Relaxed surfaces of NbTiRu2 (Cmmm)

Miller indices refer to the conventional cell with roughly a = 6.3 Å, b = 12.4 Å, c = 3.1 Å. A slab's termination, or an adsorbate's site, needn't be the most stable one. Unless it was free, the lattice is the bulk crystal's, which may come from another functional.

A (130) slab (12 Nb, 24 Ru and 12 Ti atoms), relaxed in r2SCAN:
48
Lattice="6.1659 0 0 0 11.3295 0 0 0 25.1402" pbc="T T F"
Ru 1.541 10.754 7.578
Ti 0.059 8.731 7.889
Ti 3.024 8.731 7.889
Ru 1.541 6.741 8.496
Ru 4.624 6.75 8.489
Nb 3.087 4.553 8.615
Nb 6.162 4.553 8.615
Ru 1.541 2.505 9.276
Ru 4.624 2.459 9.31
Nb 3.086 0.278 9.36
Nb 6.163 0.278 9.36
Ru 4.624 9.39 9.948
Ru 1.541 9.326 9.991
Ti 3.091 7.138 10.429
Ti 6.158 7.138 10.429
Ru 1.541 4.972 10.865
Ru 4.624 4.965 10.87
Ti 0 2.802 11.275
Ti 3.083 2.802 11.275
Ru 1.541 0.627 11.65
Ru 4.624 0.645 11.692
Nb 3.087 9.799 12.095
Nb 6.162 9.799 12.095
Ru 1.541 7.599 12.565
Ru 4.624 7.596 12.576
Nb 0.004 5.396 13.045
Nb 3.079 5.396 13.045
Ru 1.541 3.22 13.448
Ru 4.624 3.239 13.49
Ti 0 1.064 13.866
Ti 3.083 1.064 13.866
Ru 1.541 10.23 14.27
Ru 4.624 10.223 14.275
Ti 0.008 8.057 14.711
Ti 3.075 8.057 14.711
Ru 4.624 5.869 15.15
Ru 1.541 5.805 15.192
Ru 1.541 1.406 15.83
Nb 0.003 3.587 15.78
Nb 3.08 3.587 15.78
Ru 4.624 1.361 15.864
Nb 0.004 10.642 16.526
Nb 3.079 10.642 16.526
Ru 4.624 8.454 16.645
Ru 1.541 8.445 16.651
Ti 3.142 6.464 17.252
Ti 6.107 6.464 17.252
Ru 4.624 4.441 17.562

A (130) slab (6 Nb, 12 Ru and 6 Ti atoms), relaxed in r2SCAN with the first 10 atoms held:
24
Lattice="3.083 0 0 0 11.3295 0 0 0 24.729" pbc="T T F"
Ti 0 7.101 10.432
Ru 1.541 4.945 10.843
Ti 0 2.789 11.255
Ru 1.541 0.691 11.762
Nb 0 9.793 12.099
Ru 1.541 7.598 12.57
Nb 0 5.402 13.041
Ru 1.541 3.174 13.378
Ti 0 1.076 13.886
Ru 1.541 10.25 14.297
Ru 1.541 10.704 7.605
Ti 0 8.738 7.837
Ru 1.541 6.692 8.5
Nb 0 4.551 8.584
Ru 1.541 2.483 9.273
Nb 0 0.269 9.383
Ru 1.541 9.306 10.021
Ti 0 8.075 14.693
Ru 1.541 5.834 15.22
Nb 0 3.591 15.679
Ru 1.541 1.407 15.854
Nb 0 10.671 16.534
Ru 1.541 8.471 16.669
Ti 0 6.536 17.164

A (201) slab (10 Nb, 20 Ru and 10 Ti atoms), relaxed in r2SCAN:
40
Lattice="7.5978 0 0 2.4591 7.1889 0 0 0 23.7549" pbc="T T F"
Ti 1.352 0.716 7.398
Nb 3.901 2.468 7.378
Nb 6.459 4.296 7.378
Ti 8.942 6.141 7.398
Ru 1.352 3.392 7.645
Ru 3.879 5.202 7.633
Ru 6.41 7.007 7.645
Ru 6.445 1.613 7.664
Ti 5.2 0.723 9.632
Ti 7.689 2.503 9.632
Nb 2.613 4.291 9.624
Nb 5.151 6.105 9.624
Ru 2.661 1.613 9.673
Ru 5.173 3.393 9.676
Ru 7.669 5.193 9.673
Ru 2.583 7.015 9.67
Nb 1.399 0.715 11.877
Ru 6.432 1.63 11.858
Ti 3.916 2.514 11.877
Ru 1.364 3.406 11.877
Ti 6.411 4.298 11.877
Ru 3.894 5.181 11.896
Nb 8.927 6.096 11.877
Ru 6.393 7 11.877
Nb 5.175 0.706 14.131
Ru 2.657 1.619 14.082
Nb 7.713 2.521 14.131
Ru 5.154 3.419 14.079
Ti 2.637 4.309 14.123
Ru 7.665 5.198 14.082
Ti 5.127 6.088 14.123
Ru 2.604 6.986 14.084
Ru 6.447 1.61 16.122
Ru 1.376 3.42 16.11
Ru 3.882 5.198 16.091
Ru 6.376 6.993 16.11
Ti 1.385 0.67 16.357
Nb 3.867 2.515 16.377
Nb 6.425 4.344 16.377
Ti 8.975 6.096 16.357

A (120) slab (10 Nb, 20 Ru and 10 Ti atoms), relaxed in r2SCAN:
40
Lattice="3.083 0 0 0 17.6945 0 0 0 23.7661" pbc="T T F"
Ti 0 1.324 7.394
Nb 0 5.784 7.389
Nb 0 10.12 7.395
Ti 0 14.467 7.41
Ru 1.541 3.519 7.628
Ru 1.541 16.767 7.605
Ru 1.541 7.938 7.7
Ru 1.541 12.315 7.675
Nb 0 3.529 9.634
Ti 0 12.321 9.632
Nb 0 16.772 9.561
Ru 1.541 1.305 9.679
Ru 1.541 5.761 9.708
Ti 0 7.927 9.698
Ru 1.541 10.118 9.689
Ru 1.541 14.518 9.655
Ti 0 1.283 11.861
Ru 1.541 3.502 11.883
Ti 0 5.721 11.905
Ru 1.541 7.905 11.908
Nb 0 10.142 11.907
Ru 1.541 12.349 11.883
Nb 0 14.556 11.859
Ru 1.541 16.793 11.858
Ru 1.541 1.243 14.058
Nb 0 3.475 14.132
Ru 1.541 5.698 14.087
Ru 1.541 10.18 14.111
Ti 0 12.378 14.134
Ru 1.541 14.581 14.077
Ti 0 16.772 14.068
Nb 0 7.926 14.205
Ru 1.541 3.485 16.138
Ru 1.541 12.383 16.091
Ru 1.541 16.761 16.066
Ru 1.541 7.931 16.161
Nb 0 1.22 16.377
Ti 0 5.68 16.372
Ti 0 10.231 16.357
Nb 0 14.578 16.371

A (110) slab (12 Nb, 24 Ru and 12 Ti atoms), relaxed in r2SCAN:
48
Lattice="6.1659 0 0 0 6.9442 0 0 0 31.6828" pbc="T T F"
Ru 1.541 5.272 7.684
Ti 0.058 0.267 8.15
Ti 3.025 0.267 8.15
Ru 1.541 2.137 8.952
Ru 4.624 2.168 8.977
Nb 3.12 4.336 9.362
Nb 6.129 4.336 9.362
Ru 1.541 6.414 10.287
Ru 4.624 6.372 10.264
Nb 3.089 1.593 10.932
Nb 6.16 1.593 10.932
Ru 1.541 3.722 11.636
Ru 4.624 3.698 11.686
Ti 3.084 5.728 12.319
Ti 6.164 5.728 12.319
Ru 1.541 0.887 13.039
Ru 4.624 0.889 13.047
Ti -0.001 2.982 13.727
Ti 3.084 2.982 13.727
Ru 1.541 5.034 14.383
Ru 4.624 5.04 14.394
Nb 3.085 0.2 15.143
Nb 6.164 0.2 15.143
Ru 1.541 2.296 15.834
Ru 4.624 2.3 15.849
Nb 0.002 4.396 16.54
Nb 3.081 4.396 16.54
Ru 1.541 6.5 17.289
Ru 4.624 6.506 17.3
Ti 0.001 1.614 17.955
Ti 3.082 1.614 17.955
Ru 1.541 3.707 18.636
Ru 4.624 3.709 18.643
Ti 0.001 5.812 19.363
Ti 3.081 5.812 19.363
Ru 1.541 0.898 19.997
Ru 4.624 0.873 20.047
Nb 0.006 3.003 20.751
Nb 3.077 3.003 20.751
Ru 4.624 5.126 21.396
Ru 1.541 5.168 21.419
Nb 0.037 0.26 22.321
Nb 3.046 0.26 22.321
Ru 1.541 2.428 22.706
Ru 4.624 2.458 22.731
Ti 3.141 4.329 23.533
Ti 6.108 4.329 23.533
Ru 4.624 6.268 23.999

A (041) slab (10 Nb, 20 Ru and 10 Ti atoms), relaxed in r2SCAN:
40
Lattice="6.3299 0 0 3.165 8.7306 0 0 0 23.5775" pbc="T T F"
Ti 3.165 1.084 7.307
Nb 6.33 1.121 7.295
Nb 3.165 5.455 7.274
Ti 6.33 5.488 7.335
Ru 1.562 3.292 7.573
Ru 4.768 3.292 7.573
Ru 4.755 7.652 7.577
Ru 7.905 7.652 7.577
Nb 3.165 3.281 9.529
Ti 6.33 7.646 9.543
Nb 3.165 7.657 9.545
Ru 1.568 1.107 9.596
Ru 4.762 1.107 9.596
Ti 6.33 3.296 9.551
Ru 4.767 5.469 9.598
Ru 7.893 5.469 9.598
Nb 3.165 1.101 11.782
Ti 6.33 1.112 11.793
Ru 1.555 3.287 11.789
Ru 4.775 3.287 11.789
Nb 3.165 5.474 11.795
Ti 6.33 5.462 11.785
Ru 4.747 7.653 11.789
Ru 7.912 7.653 11.789
Ru 1.563 1.106 13.98
Ru 4.767 1.106 13.98
Nb 3.165 3.294 14.049
Ti 6.33 3.279 14.026
Ru 4.762 5.467 13.982
Ru 7.898 5.467 13.982
Nb 6.33 7.648 14.033
Ti 3.165 7.659 14.035
Ru 1.562 3.283 16.004
Ru 4.768 3.283 16.004
Ru 4.74 7.654 16
Ru 7.92 7.654 16
Ti 6.33 1.087 16.243
Nb 3.165 1.119 16.303
Ti 3.165 5.49 16.27
Nb 6.33 5.454 16.283

A (131) slab (20 Nb, 40 Ru and 20 Ti atoms), relaxed in r2SCAN:
80
Lattice="7.5978 0 0 2.7717 13.8061 0 0 0 26.2792" pbc="T T F"
Nb 5.129 10.149 7.718
Ru 4.13 12.509 7.674
Nb 3.728 3.314 7.757
Ru 4.867 1.092 8.199
Ru 6.251 7.9 8.22
Ti 7.585 5.5 8.345
Ti 9.002 12.349 8.324
Ru 1.34 3.175 8.719
Ru 2.699 10.026 8.725
Ti 2.435 0.747 8.772
Ti 3.83 7.629 8.79
Ru 6.606 12.095 9.115
Nb 6.379 2.858 9.198
Ru 5.115 5.201 9.155
Nb 7.753 9.747 9.198
Ru 7.529 0.534 9.711
Ru 8.943 7.382 9.721
Nb 2.564 5.089 9.84
Nb 3.964 11.967 9.949
Ru 3.793 2.673 10.297
Ru 5.172 9.551 10.297
Ti 5.001 0.332 10.493
Ti 6.38 7.224 10.522
Ru 7.604 4.842 10.834
Ru 9.005 11.728 10.845
Ti 1.265 2.466 11.1
Ti 2.642 9.356 11.105
Ru 2.498 0.115 11.408
Ru 3.887 7.015 11.411
Nb 5.087 4.588 11.673
Nb 6.491 11.499 11.671
Ru 6.312 2.235 11.953
Ru 7.691 9.141 11.966
Nb 8.925 6.752 12.239
Nb 10.3 13.66 12.251
Ru 2.546 4.353 12.549
Ru 3.927 11.231 12.593
Ti 3.782 1.99 12.856
Ti 5.161 8.887 12.871
Ru 6.393 6.512 13.14
Ru 7.779 13.415 13.14
Ti 7.625 4.137 13.408
Ti 9.004 11.034 13.424
Ru 1.261 1.793 13.686
Ru 2.642 8.671 13.73
Nb 3.861 6.272 14.04
Nb 5.258 13.17 14.028
Ru 5.095 3.884 14.313
Ru 6.474 10.789 14.326
Nb 6.295 1.526 14.608
Nb 7.698 8.436 14.606
Ru 1.301 6.01 14.868
Ru 2.69 12.909 14.871
Ti 2.546 3.668 15.174
Ti 3.923 10.558 15.18
Ru 3.78 1.296 15.435
Ru 5.182 8.182 15.445
Ti 6.406 5.8 15.757
Ti 7.785 12.693 15.786
Ru 7.614 3.473 15.982
Ru 8.992 10.351 15.982
Nb 1.224 1.057 16.33
Nb 2.624 7.936 16.439
Ru 3.843 5.642 16.558
Ru 5.257 12.49 16.568
Nb 5.033 3.277 17.081
Ru 7.671 7.823 17.124
Nb 6.406 10.166 17.081
Ru 6.18 0.929 17.164
Ti 1.358 5.395 17.489
Ti 2.753 12.277 17.507
Ru 2.489 2.998 17.554
Ru 3.848 9.849 17.56
Ti 5.201 7.524 17.934
Ti 3.784 0.675 17.956
Ru 6.534 5.124 18.059
Ru 7.919 11.932 18.08
Nb 9.058 9.71 18.522
Ru 1.058 0.515 18.605
Nb 7.656 2.875 18.561

A (111) slab (16 Nb, 32 Ru and 16 Ti atoms), relaxed in r2SCAN:
64
Lattice="7.0408 0 0 1.3499 12.669 0 0 0 25.5982" pbc="T T F"
Ru 0.68 4.066 7.644
Ti 2.546 5.686 7.824
Ti 6.87 12.163 7.885
Ru 0.51 0.999 8.316
Nb 2.607 2.631 8.322
Ru 4.75 7.407 8.313
Nb 6.79 9.026 8.415
Ru 4.525 4.355 8.852
Nb 6.731 5.997 8.905
Ru 1.753 10.72 8.877
Nb 3.88 12.277 8.964
Ru 4.674 1.27 9.442
Ru 1.776 7.622 9.423
Ti 3.923 9.351 9.61
Ti 6.791 2.998 9.664
Ru 6.03 10.985 10.047
Ru 1.861 4.665 10.117
Ti 6.864 0.025 10.447
Ti 4.011 6.371 10.391
Ru 1.903 1.691 10.777
Ru 6.066 8.034 10.786
Nb 4.005 3.337 11.068
Nb 1.156 9.69 11.077
Ru 6.143 5.014 11.423
Ru 3.3 11.343 11.44
Nb 4.025 0.298 11.77
Nb 1.171 6.655 11.762
Ru 6.165 1.985 12.121
Ru 3.315 8.316 12.095
Ti 1.179 3.623 12.45
Ti 5.38 9.952 12.447
Ru 3.304 5.287 12.781
Ru 7.496 11.627 12.818
Ti 1.23 0.622 13.148
Ti 5.42 6.961 13.151
Ru 3.284 2.26 13.477
Ru 7.485 8.598 13.503
Nb 5.425 3.947 13.828
Nb 2.588 10.259 13.836
Ru 7.499 5.571 14.158
Ru 4.657 11.9 14.175
Nb 5.444 0.908 14.53
Nb 2.603 7.224 14.521
Ru 0.506 2.553 14.821
Ru 4.734 8.88 14.812
Ti 2.585 4.22 15.151
Ti 6.788 10.543 15.207
Ru 1.897 12.249 15.482
Ru 4.77 5.929 15.551
Ti 2.658 1.247 15.934
Ti 6.876 7.563 15.989
Ru 4.775 2.975 16.156
Ru 1.983 9.291 16.175
Nb 6.919 4.637 16.635
Ru 2.006 6.193 16.721
Nb 4.069 10.917 16.693
Ru 6.274 12.559 16.747
Nb 4.009 7.887 17.183
Nb 6.842 1.613 17.276
Ru 1.898 3.246 17.282
Ru 6.05 9.507 17.285
Ti 3.929 4.75 17.713
Ti 1.213 11.228 17.775
Ru 1.729 0.179 17.954

A (021) slab (16 Nb, 32 Ru and 16 Ti atoms), relaxed in r2SCAN:
64
Lattice="7.5978 0 0 2.3242 11.5092 0 0 0 25.8153" pbc="T T F"
Ru 3.518 6.815 7.621
Ru 2.196 9.714 7.628
Nb 2.334 4.654 8.026
Ti 8.702 7.464 8.048
Nb 7.361 10.235 8.019
Ti 3.675 1.685 8.183
Ru 4.975 11.039 8.845
Ru 1.358 2.318 8.894
Ru 7.609 5.223 8.92
Ru 6.301 8.111 8.878
Nb 0.031 0.073 9.238
Nb 5.034 5.729 9.241
Ti 3.676 8.646 9.347
Ti 6.36 2.916 9.359
Ru 5.106 0.623 10.094
Ru 3.828 3.469 10.094
Ru 2.451 6.378 10.171
Ru 8.739 9.187 10.172
Ti 2.512 1.152 10.844
Nb 1.216 4.022 10.821
Ti 7.494 6.914 10.833
Nb 6.148 9.798 10.807
Ru 7.558 1.728 11.515
Ru 6.253 4.603 11.526
Ru 4.931 7.46 11.515
Ru 3.592 10.369 11.506
Ti 5.042 2.309 12.192
Nb 3.748 5.187 12.193
Ti 2.415 8.07 12.211
Nb 8.687 10.955 12.191
Ru 3.795 0.039 12.904
Ru 2.507 2.845 12.903
Ru 8.758 5.798 12.912
Ru 7.47 8.604 12.911
Ti 1.252 0.573 13.604
Nb 7.517 3.456 13.622
Ti 6.223 6.334 13.623
Nb 4.902 9.198 13.624
Ru 6.334 1.183 14.3
Ru 5.012 4.04 14.29
Ru 3.707 6.915 14.301
Ru 2.399 9.783 14.309
Ti 3.771 1.729 14.982
Nb 2.451 4.621 14.994
Ti 8.753 7.491 14.972
Nb 7.441 10.355 15.009
Ru 1.216 2.265 15.644
Ru 4.85 10.965 15.643
Ru 7.437 5.174 15.721
Ru 6.159 8.02 15.721
Ti 4.905 5.727 16.456
Ti 9.913 11.506 16.468
Nb 6.231 2.914 16.574
Nb 3.636 8.57 16.578
Ru 4.964 0.532 16.937
Ru 3.656 3.42 16.896
Ru 2.309 6.325 16.922
Ru 8.614 9.113 16.97
Ti 7.59 6.959 17.633
Ti 2.563 1.179 17.768
Nb 1.334 3.989 17.789
Nb 6.228 9.917 17.796
Ru 7.747 1.828 18.194
Ru 3.796 10.438 18.187

A (150) slab (20 Nb, 40 Ru and 20 Ti atoms), relaxed in r2SCAN:
80
Lattice="6.1659 0 0 0 16.9892 0 0 0 26.2949" pbc="T T F"
Ru 1.541 0.246 7.641
Nb 3.114 5.301 7.769
Nb 6.135 5.301 7.769
Ru 1.541 10.186 8.152
Ru 4.624 10.18 8.151
Ti 0.053 15.328 8.31
Ti 3.03 15.328 8.31
Ru 1.541 3.516 8.692
Ru 4.624 3.467 8.741
Ti 0.002 8.347 8.761
Ti 3.081 8.347 8.761
Nb 3.092 1.362 9.244
Nb 6.157 1.362 9.244
Ru 1.541 13.537 9.272
Ru 4.624 13.528 9.266
Ru 1.541 6.28 9.682
Ru 4.624 6.279 9.672
Nb 3.086 11.377 9.75
Nb 6.163 11.377 9.75
Ru 1.541 16.292 10.303
Ru 4.624 16.333 10.256
Ti 0.002 4.249 10.625
Ti 3.081 4.249 10.625
Ru 4.624 9.249 10.829
Ru 1.541 9.25 10.828
Ti 3.089 14.231 11.129
Ti 6.159 14.231 11.129
Ru 1.541 2.2 11.406
Ru 4.624 2.223 11.452
Nb 0.001 7.194 11.695
Nb 3.082 7.194 11.695
Ru 1.541 12.135 11.961
Ru 4.624 12.128 11.974
Nb 3.087 0.185 12.294
Nb 6.162 0.185 12.294
Ru 1.541 5.068 12.6
Ru 4.624 5.077 12.6
Ti 0.003 10.127 12.786
Ti 3.08 10.127 12.786
Ru 1.541 15.093 13.146
Ru 4.624 15.087 13.149
Ti 3.086 3.063 13.509
Ti 6.163 3.063 13.509
Ru 1.541 8.113 13.695
Ru 4.624 8.123 13.695
Nb 0.004 13.005 14.001
Nb 3.079 13.005 14.001
Ru 1.541 1.063 14.321
Ru 4.624 1.056 14.334
Nb 3.084 5.997 14.6
Nb 6.165 5.997 14.6
Ru 1.541 10.968 14.843
Ru 4.624 10.99 14.889
Ti 0.006 15.949 15.166
Ti 3.076 15.949 15.166
Ru 1.541 3.942 15.466
Ru 4.624 3.94 15.467
Ti 3.085 8.942 15.67
Ti 6.164 8.942 15.67
Ru 1.541 13.846 16.039
Ru 4.624 13.888 15.992
Nb 0.003 1.814 16.545
Nb 3.08 1.814 16.545
Ru 1.541 6.912 16.623
Ru 4.624 6.911 16.613
Ru 4.624 16.643 17.022
Ru 1.541 16.652 17.029
Nb 0.009 11.828 17.051
Nb 3.074 11.828 17.051
Ti 3.085 4.844 17.534
Ti 6.164 4.844 17.534
Ru 1.541 9.724 17.554
Ru 4.624 9.675 17.603
Ti 3.136 14.852 17.985
Ti 6.113 14.852 17.985
Ru 1.541 3.01 18.144
Ru 4.624 3.004 18.143
Nb 0.031 7.89 18.526
Nb 3.052 7.89 18.526
Ru 4.624 12.945 18.653
